Relaxed structures: P-3m1 Ti2O(01-11) on P63/m Ba4Ta2O9(0001)

4 cells of Ti2O(01-11) on 2 of Ba4Ta2O9(0001), with [2-1-10] along [11-20]; the film is strained by +2.9% and −3.5% in the plane and +0.5% along its normal. The learned potential PET-MAD placed the film on the substrate, for up to three pairs of terminations. DFT then relaxed up to 6 Å on each side of the interface, with the rest of the substrate held and the rest of the film rigid, and the same atoms of each slab alone.

The interface (24 Ba, 78 O, 12 Ta and 48 Ti atoms), relaxed in r2SCAN+rVV10:
162
Lattice="6.0695 0 0 0 10.5126 0 0 0 50.4" pbc="T T F"
Ba 0.036 10.47 6.694
O 2.014 10.033 8.011
O 5.711 1.758 8.179
O 1.551 4.026 8.23
O 2.607 7.179 8.206
O 4.799 9.132 8.172
O 4.758 4.54 8.261
Ba 0.042 6.808 8.525
Ba 3.032 1.915 8.652
Ta 6.051 3.471 9.036
Ta 3.088 8.76 9.014
Ba 3.043 5.264 10.352
O 1.175 2.469 10.543
O 0.258 5 10.515
O 4.215 7.766 10.509
O 1.602 8.309 10.479
O 3.35 10.291 10.513
Ba 6.066 0.001 10.61
O 4.607 2.931 10.556
Ta 0 3.504 12.005
Ta 3.035 8.761 12.005
Ba 3.035 1.752 12.453
Ba 0 7.008 12.453
O 5.654 1.862 12.85
O 1.63 3.966 12.85
O 4.855 4.685 12.85
O 2.619 7.118 12.85
O 4.665 9.222 12.85
O 1.82 9.941 12.85
Ba 0 0 14.624
Ba 3.035 5.256 14.624
O 4.249 0.571 16.398
O 1.405 1.291 16.398
O 3.45 3.394 16.398
O 1.214 5.827 16.398
O 4.439 6.547 16.398
O 0.415 8.651 16.398
Ba 0 3.504 16.795
Ba 3.035 8.761 16.795
Ta 3.035 1.752 17.242
Ta 0 7.008 17.242
Ba 0 0 18.728
O 2.745 0.235 18.728
O 4.494 2.26 18.728
O 1.866 2.762 18.728
Ba 3.035 5.256 18.728
O 5.779 5.491 18.728
O 1.459 7.516 18.728
O 4.9 8.018 18.728
Ta 3.035 1.752 20.214
Ta 0 7.008 20.214
Ba 0 3.504 20.662
Ba 3.035 8.761 20.662
O 4.249 0.571 21.058
O 1.405 1.291 21.058
O 3.45 3.394 21.058
O 1.214 5.827 21.058
O 4.439 6.547 21.058
O 0.415 8.651 21.058
Ba 0 0 22.833
Ba 3.035 5.256 22.833
O 5.654 1.862 24.607
O 1.63 3.966 24.607
O 4.855 4.685 24.607
O 2.619 7.118 24.607
O 4.665 9.222 24.607
O 1.82 9.941 24.607
Ba 3.035 1.752 25.003
Ba 0 7.008 25.003
Ta 0.008 3.475 25.461
Ta 3.034 8.748 25.457
Ba 3.061 5.152 26.64
O 1.211 2.323 26.706
O 4.312 7.799 26.909
O 1.581 8.255 26.908
Ba 0.055 10.48 26.904
O 0.366 4.929 27.013
O 4.773 2.996 27.064
O 3.281 10.168 27.131
Ta 0.359 3.248 28.381
Ta 3.063 8.582 28.436
O 2.204 3.51 28.691
O 2.758 6.749 28.74
Ba 0.102 6.997 28.88
O 6.035 1.578 29.076
Ba 3.35 1.332 29.25
O 4.499 9.063 29.636
O 1.729 9.238 29.66
O 5.898 4.348 29.942
Ba 3.289 4.986 30.197
Ti 1.595 9.039 31.709
Ti 4.654 8.993 31.695
Ti 0.081 3.773 31.964
O 3.139 10.479 31.996
O 0.086 10.438 32.088
O 1.631 5.186 32.384
Ti 3.121 3.683 32.534
O 4.637 5.175 32.464
Ti 1.606 1.306 32.551
Ti 4.664 1.3 32.569
Ti 0.098 6.718 32.597
Ti 3.115 6.798 32.695
Ti 0.096 10.004 34.222
Ti 3.13 10.01 34.179
Ti 1.593 4.822 34.473
Ti 4.672 4.808 34.489
O 1.609 0.998 34.557
O 4.656 0.998 34.566
O 0.093 6.32 34.63
O 3.131 6.295 34.674
Ti 0.1 2.523 34.752
Ti 3.13 2.479 34.833
Ti 1.609 7.816 34.789
Ti 4.651 7.816 34.791
Ti 1.61 0.629 36.612
Ti 4.652 0.629 36.612
Ti 0.097 5.939 36.708
Ti 3.131 5.934 36.71
O 0.097 2.128 36.842
O 3.131 2.124 36.882
O 1.613 7.408 36.873
O 4.648 7.406 36.873
Ti 1.614 3.624 37.032
Ti 4.648 3.624 37.032
Ti 0.096 8.88 37.032
Ti 3.131 8.88 37.032
Ti 0.097 1.795 38.957
Ti 3.132 1.795 38.957
Ti 1.615 7.052 38.957
Ti 4.649 7.052 38.957
O 1.614 3.287 39.128
O 4.648 3.287 39.128
O 0.096 8.543 39.128
O 3.131 8.543 39.128
Ti 0.096 4.772 39.292
Ti 3.131 4.772 39.292
Ti 1.613 10.028 39.292
Ti 4.648 10.028 39.292
Ti 1.61 2.934 41.201
Ti 4.644 2.934 41.201
Ti 0.092 8.19 41.201
Ti 3.127 8.19 41.201
O 0.094 4.396 41.361
O 3.129 4.396 41.361
O 1.611 9.652 41.361
O 4.646 9.652 41.361
Ti 0.095 0.619 41.555
Ti 3.13 0.619 41.555
Ti 1.612 5.875 41.555
Ti 4.647 5.875 41.555
Ti 0.091 4.2 43.408
Ti 3.126 4.2 43.408
Ti 1.608 9.456 43.408
Ti 4.643 9.456 43.408
Ti 1.615 1.777 43.698
Ti 4.65 1.777 43.698
Ti 0.098 7.033 43.698
Ti 3.132 7.033 43.698
O 0.096 0.407 43.759
O 3.131 0.407 43.759
O 1.613 5.663 43.759
O 4.648 5.663 43.759

The strained slab of P-3m1 Ti2O(01-11) alone (24 O and 48 Ti atoms), relaxed in r2SCAN+rVV10:
72
Lattice="6.0695 0 0 0 10.5126 0 0 0 25.6" pbc="T T F"
O 1.61 5.054 6.991
O 4.644 5.054 6.991
O 0.092 10.311 6.991
O 3.127 10.311 6.992
Ti 0.093 3.645 7.056
Ti 3.127 3.645 7.056
Ti 1.61 8.901 7.056
Ti 4.645 8.901 7.056
Ti 1.61 1.225 7.371
Ti 4.644 1.225 7.371
Ti 0.092 6.481 7.371
Ti 3.127 6.481 7.371
Ti 1.61 4.818 9.202
Ti 4.644 4.818 9.202
Ti 0.092 10.074 9.202
Ti 3.127 10.074 9.202
O 1.61 1.029 9.414
O 4.644 1.029 9.414
O 0.092 6.285 9.414
O 3.127 6.285 9.414
Ti 0.092 2.514 9.594
Ti 3.127 2.514 9.594
Ti 1.609 7.77 9.594
Ti 4.644 7.77 9.594
Ti 1.61 0.666 11.483
Ti 4.644 0.666 11.483
Ti 0.092 5.922 11.483
Ti 3.127 5.922 11.483
O 0.092 2.151 11.669
O 3.127 2.151 11.669
O 1.609 7.407 11.669
O 4.644 7.407 11.669
Ti 1.609 3.632 11.838
Ti 4.644 3.632 11.838
Ti 0.092 8.889 11.838
Ti 3.127 8.889 11.838
Ti 0.093 1.803 13.763
Ti 3.127 1.803 13.763
Ti 1.61 7.06 13.763
Ti 4.645 7.06 13.763
O 1.609 3.295 13.934
O 4.644 3.295 13.934
O 0.092 8.551 13.934
O 3.127 8.551 13.934
Ti 0.092 4.78 14.098
Ti 3.126 4.78 14.098
Ti 1.609 10.036 14.098
Ti 4.644 10.036 14.098
Ti 1.605 2.942 16.007
Ti 4.64 2.942 16.007
Ti 0.088 8.198 16.007
Ti 3.123 8.198 16.007
O 0.09 4.404 16.167
O 3.124 4.404 16.167
O 1.607 9.66 16.167
O 4.642 9.66 16.167
Ti 0.091 0.627 16.362
Ti 3.125 0.627 16.362
Ti 1.608 5.883 16.362
Ti 4.643 5.883 16.362
Ti 0.087 4.208 18.214
Ti 3.121 4.208 18.214
Ti 1.604 9.464 18.214
Ti 4.639 9.464 18.214
Ti 1.611 1.785 18.504
Ti 4.645 1.785 18.504
Ti 0.093 7.041 18.504
Ti 3.128 7.041 18.504
O 0.092 0.415 18.565
O 3.127 0.415 18.565
O 1.609 5.671 18.565
O 4.644 5.671 18.565
